Relaxed structures from a DFT study of a stack of monoclinic HfO2(010) between TiN(001) electrodes with 3.7 more O per nm²

They can include metastable forms and reference structures, such as a clean host or a free molecule. Learned potentials proposed many of the starting structures, and made any amorphous part.

A periodic cell (Hf56N60O120Ti60), relaxed in r2SCAN:
296
Lattice="10.59 0 0 3.6134 10.0883 0 -0.6001 1.0899 30.2853" pbc="T T T"
N 8.748 0.357 0.044
N 4.669 1.216 0.101
N 11.134 2.066 0.098
N 7.015 2.896 0.102
N 2.925 3.76 0.065
N 9.386 4.548 0.121
N 11.79 6.221 0.081
N 7.653 7.097 0.093
N 3.516 7.976 0.07
N 10.009 8.758 0.137
N 5.905 9.667 0.088
N 5.297 5.442 0.16
N 6.718 0.795 2.122
N 2.601 1.646 2.114
N 9.081 2.472 2.118
N 4.965 3.316 2.12
N 11.454 4.156 2.12
N 7.336 4.998 2.149
N 3.232 5.854 2.123
N 9.706 6.662 2.121
N 5.594 7.544 2.11
N 12.065 8.351 2.115
N 7.963 9.203 2.143
N 3.842 10.053 2.108
Ti 8.771 0.363 2.16
Ti 4.663 1.2 2.182
Ti 11.134 2.063 2.159
Ti 7.022 2.909 2.187
Ti 2.908 3.75 2.172
Ti 9.394 4.563 2.184
Ti 5.292 5.435 2.197
Ti 11.766 6.243 2.184
Ti 7.648 7.103 2.192
Ti 3.533 7.967 2.177
Ti 10.01 8.768 2.19
Ti 5.902 9.643 2.173
Ti 4.966 3.315 4.246
Ti 5.594 7.537 4.237
Ti 12.066 8.369 4.248
N 8.771 0.375 4.271
Ti 6.72 0.79 4.278
N 4.658 1.218 4.271
Ti 2.597 1.645 4.263
N 11.136 2.06 4.27
Ti 9.087 2.467 4.252
N 7.027 2.894 4.278
N 2.915 3.745 4.262
Ti 11.454 4.154 4.293
N 9.395 4.571 4.275
Ti 7.336 4.986 4.305
N 5.283 5.424 4.274
Ti 3.23 5.852 4.279
N 11.76 6.262 4.271
Ti 9.7 6.672 4.263
N 7.647 7.099 4.267
N 3.536 7.952 4.266
N 10.016 8.778 4.279
Ti 7.964 9.208 4.295
N 5.903 9.629 4.263
Ti 3.843 10.056 4.289
Ti 5.283 5.42 6.349
Ti 7.638 7.088 6.344
Ti 8.773 0.373 6.382
N 6.716 0.789 6.427
Ti 4.654 1.235 6.359
N 2.599 1.64 6.419
Ti 0.546 2.072 6.38
N 9.088 2.47 6.433
Ti 7.029 2.88 6.368
N 4.968 3.32 6.398
Ti 2.92 3.755 6.351
N 11.456 4.172 6.427
Ti 9.397 4.556 6.364
N 7.336 4.979 6.432
N 3.224 5.862 6.42
Ti 11.755 6.28 6.357
N 9.698 6.67 6.418
N 5.595 7.526 6.392
Ti 3.536 7.961 6.357
N 12.067 8.367 6.421
Ti 10.022 8.774 6.369
N 7.965 9.207 6.421
Ti 5.908 9.614 6.354
N 3.85 10.051 6.423
N 8.773 0.369 8.444
N 4.648 1.219 8.44
N 2.921 3.765 8.404
N 5.277 5.427 8.448
N 7.633 7.081 8.381
N 3.544 7.975 8.421
N 5.915 9.628 8.439
N 0.569 2.078 8.496
N 7.026 2.857 8.452
N 9.414 4.547 8.472
N 11.731 6.302 8.461
N 10.005 8.763 8.477
Ti 7.983 9.252 8.546
Ti 6.751 0.847 8.57
Ti 2.574 1.597 8.554
Ti 4.863 3.334 8.642
Ti 11.509 4.237 8.579
Ti 7.302 4.904 8.571
Ti 3.264 5.942 8.561
Ti 9.641 6.617 8.567
Ti 5.703 7.505 8.642
Ti 3.826 9.977 8.57
Ti 9.175 2.49 8.676
Ti 11.974 8.348 8.707
O 4.801 3.273 10.45
O 2.378 1.508 10.55
O 1.241 4.259 10.531
O 7.3 4.511 10.492
O 3.213 6.375 10.463
O 9.26 6.646 10.46
O 5.806 7.587 10.455
O 8.176 9.331 10.515
O 6.994 0.918 10.571
O 9.41 2.262 10.588
O 11.731 8.558 10.61
O 3.615 9.855 10.556
Hf 0.758 2.48 11.418
Hf 6.4 2.734 11.428
Hf 9.788 8.362 11.439
Hf 4.199 8.033 11.464
Hf 12.418 10.466 11.631
Hf 7.106 10.475 11.883
Hf 2.552 5.253 11.996
Hf 8.072 5.629 11.968
O 5.063 1.502 12.54
O 10.269 1.433 12.787
O 4.122 6.534 12.799
O 9.549 6.818 12.839
O 5.637 9.163 12.775
O 10.977 9.271 12.934
O 7.665 1.709 13.001
O 1.129 3.926 12.991
O 6.517 4.098 12.971
O 9.084 4.289 13.029
O 2.966 9.044 12.964
O 2.311 1.578 13.141
O 3.75 4.085 13.097
O 8.332 9.154 13.055
O 12.154 6.507 13.187
O 6.846 6.604 13.185
Hf 5.233 5.389 14.009
Hf 10.546 5.441 14.024
Hf 4.403 10.407 14.028
Hf 9.716 10.52 14.019
Hf 7.907 3.224 14.448
Hf 12.322 8.209 14.445
Hf 2.56 3.147 14.507
Hf 7.053 8.19 14.457
O 6.221 2.119 15.15
O 0.917 2.017 15.241
O 5.377 7.113 15.187
O 10.701 7.119 15.235
O 9.335 4.535 15.54
O 3.168 9.553 15.504
O 5.846 9.576 15.517
O 8.496 9.6 15.528
O 11.126 9.613 15.537
O 1.372 4.54 15.563
O 4.037 4.53 15.565
O 6.689 4.56 15.574
O 3.582 2.04 15.859
O 8.837 2.065 15.853
O 2.715 7.101 15.858
O 8.016 7.121 15.868
Hf 10.535 3.136 16.609
Hf 5.255 3.155 16.615
Hf 4.4 8.17 16.598
Hf 9.704 8.207 16.607
Hf 2.645 5.416 17.045
Hf 7.108 10.451 17.036
Hf 12.389 10.467 17.044
Hf 7.946 5.422 17.055
O 5.194 1.437 17.744
O 10.463 1.438 17.76
O 4.342 6.482 17.755
O 9.638 6.493 17.756
O 1.211 4.027 18.086
O 6.509 4.033 18.097
O 3.015 9.067 18.145
O 5.668 9.073 18.064
O 10.965 9.084 18.078
O 3.86 4.02 18.161
O 9.15 4.029 18.163
O 8.314 9.07 18.154
O 2.545 1.437 18.485
O 7.836 1.449 18.494
O 6.994 6.486 18.495
O 12.292 6.483 18.497
Hf 5.286 5.412 19.201
Hf 10.581 5.416 19.196
Hf 4.448 10.453 19.186
Hf 9.744 10.465 19.2
Hf 2.585 3.148 19.627
Hf 7.882 3.16 19.64
Hf 7.043 8.201 19.626
Hf 12.338 8.197 19.63
O 0.88 2.077 20.332
O 6.171 2.088 20.341
O 5.335 7.127 20.331
O 10.627 7.131 20.33
O 1.365 4.53 20.748
O 4.016 4.543 20.672
O 9.315 4.546 20.681
O 3.18 9.584 20.663
O 5.821 9.58 20.73
O 8.469 9.593 20.665
O 11.119 9.586 20.74
O 6.662 4.541 20.762
O 3.522 2.089 21.083
O 8.843 2.088 21.067
O 2.692 7.121 21.07
O 7.987 7.132 21.072
Hf 10.531 3.147 21.783
Hf 5.221 3.162 21.79
Hf 4.383 8.191 21.771
Hf 9.685 8.198 21.781
Hf 2.625 5.406 22.22
Hf 7.93 5.444 22.228
Hf 7.075 10.458 22.212
Hf 12.385 10.477 22.218
O -0.121 1.46 22.973
O 5.134 1.485 22.966
O 4.313 6.493 22.959
O 9.615 6.512 22.969
O 1.204 4.001 23.289
O 3.833 4.013 23.299
O 6.484 4.037 23.309
O 9.161 4.061 23.322
O 2.995 9.078 23.287
O 5.641 9.054 23.253
O 8.292 9.084 23.261
O 10.957 9.073 23.264
O 7.8 1.508 23.586
O 1.629 6.495 23.592
O 6.953 6.501 23.64
O 2.495 1.407 23.677
Hf 9.769 10.467 24.32
Hf 5.277 5.424 24.369
Hf 10.598 5.405 24.381
Hf 4.422 10.389 24.378
Hf 2.614 3.093 24.807
Hf 7.926 3.206 24.799
Hf 7.097 8.225 24.818
Hf 12.373 8.172 24.803
O 5.483 7.01 25.641
O 10.766 7.107 25.64
O 6.402 1.95 25.682
O 8.58 9.528 25.729
O 1.051 1.816 25.825
O 3.998 4.459 25.771
O 3.245 9.325 25.798
O 11.201 9.689 25.837
O 1.353 4.343 25.892
O 9.364 4.569 25.862
O 5.812 9.515 25.856
O 9.036 2.092 26.04
O 2.781 6.795 25.988
O 8.207 7.08 26.027
O 6.693 4.451 26.052
O 3.652 2.023 26.287
Hf 9.777 8.361 26.831
Hf 5.223 3.138 26.943
Hf 4.258 7.984 26.859
Hf 10.502 3.148 27.195
Hf 7.961 1.045 27.413
Hf 2.542 5.252 27.387
Hf 8.13 5.581 27.361
Hf 5.929 10.879 27.4
O 9.899 1.263 28.239
O 11.189 5.055 28.216
O 6.339 2.016 28.276
O 1.723 2.608 28.255
O 8.715 3.759 28.271
O 4.155 4.283 28.311
O 5.03 9.102 28.334
O 11.09 9.353 28.296
O 6.524 6.027 28.372
O 3.07 6.967 28.366
O 9.117 7.238 28.363
O 7.529 10.341 28.376
Ti 10.946 5.265 30.119
Ti 6.627 6.109 30.184
Ti 11.411 9.375 30.248
Ti 7.467 10.279 30.184
Ti 3.155 11.124 30.152
Ti 6.143 1.928 30.272
Ti 1.965 2.678 30.256
Ti 8.505 3.636 30.257
Ti 4.347 4.362 30.28
Ti 2.689 6.996 30.259
Ti 9.066 7.671 30.265
Ti 5.028 8.709 30.255
